Relaxed surfaces of Ba2WRe2O12 (P-1)

Miller indices refer to the conventional cell with roughly a = 17.1 Å, b = 5.6 Å, c = 13.9 Å, alpha = 90.0°, beta = 112.8°, gamma = 90.0°. A slab's termination, or an adsorbate's site, needn't be the most stable one. Unless it was free, the lattice is the bulk crystal's, which may come from another functional.

A (001) slab with H2O added as an adsorbate (Ba8H2O49Re8W4), relaxed in r2SCAN with the first 56 atoms held:
71
Lattice="5.7189 0 0 0.1141 17.1335 0 0 0 29.5024" pbc="T T F"
O 0.869 6.493 6.598
O 2.344 10.683 7.133
Re 1.353 6.505 8.221
O 5.723 9.74 8.371
O 2.233 5.047 8.548
O 2.378 7.867 8.513
Re 1.32 10.877 8.471
O 0.686 12.464 8.499
O 3.612 12.995 8.844
O 5.23 -0.002 9.212
O 5.639 6.553 9.253
O 2.2 10.572 9.992
O 3.438 1.875 10.261
Ba 4.201 8.774 10.299
O 2.942 16.257 10.331
Re 4.104 0.283 10.445
Ba 4.18 4.409 10.353
Re 4.232 13.03 10.417
O 5.34 14.342 10.586
O 4.963 11.486 10.838
O 0.54 2.731 10.928
O 2.669 6.575 11.265
O 2.879 13.292 11.509
O 4.896 0.095 12.01
O 0.68 8.501 12.079
O 5.724 5.71 12.241
W 1.343 6.881 12.418
Ba 1.383 15.456 12.372
W 1.317 2.607 12.5
Ba 1.386 11.125 12.546
O 2.637 3.827 12.584
O 2.003 0.978 12.825
O 3.556 9.403 12.93
O 5.519 13.261 13.291
O 0.036 2.912 13.712
O 1.998 6.77 14.073
O 3.551 15.195 14.178
O 2.917 12.346 14.418
Ba 4.169 5.048 14.457
W 4.237 13.566 14.502
Ba 4.171 0.717 14.631
W 4.212 9.292 14.584
O 5.549 10.463 14.761
O 4.874 7.671 14.924
O 0.659 16.078 14.992
O 2.675 2.881 15.493
O 2.885 9.598 15.737
O 5.014 13.442 16.074
O 0.591 4.687 16.165
O 0.214 1.83 16.416
Re 1.322 3.143 16.585
Ba 1.374 11.764 16.649
Re 1.45 15.889 16.558
Ba 1.353 7.399 16.703
O 2.116 14.298 16.741
O 2.727 17.05 16.672
O 3.357 5.6 17.021
O 5.596 9.579 17.69
O 0.322 16.16 17.797
O 1.944 3.175 18.158
O 3.301 11.132 18.44
O 4.871 3.695 18.499
Re 4.24 5.285 18.537
O 3.167 8.324 18.54
O 5.559 6.416 18.639
H 5.171 13.295 18.732
Re 4.205 9.69 18.766
O 0.167 12.685 18.947
O 3.222 5.473 19.882
H 0.202 12.638 19.906
O 4.741 9.742 20.376
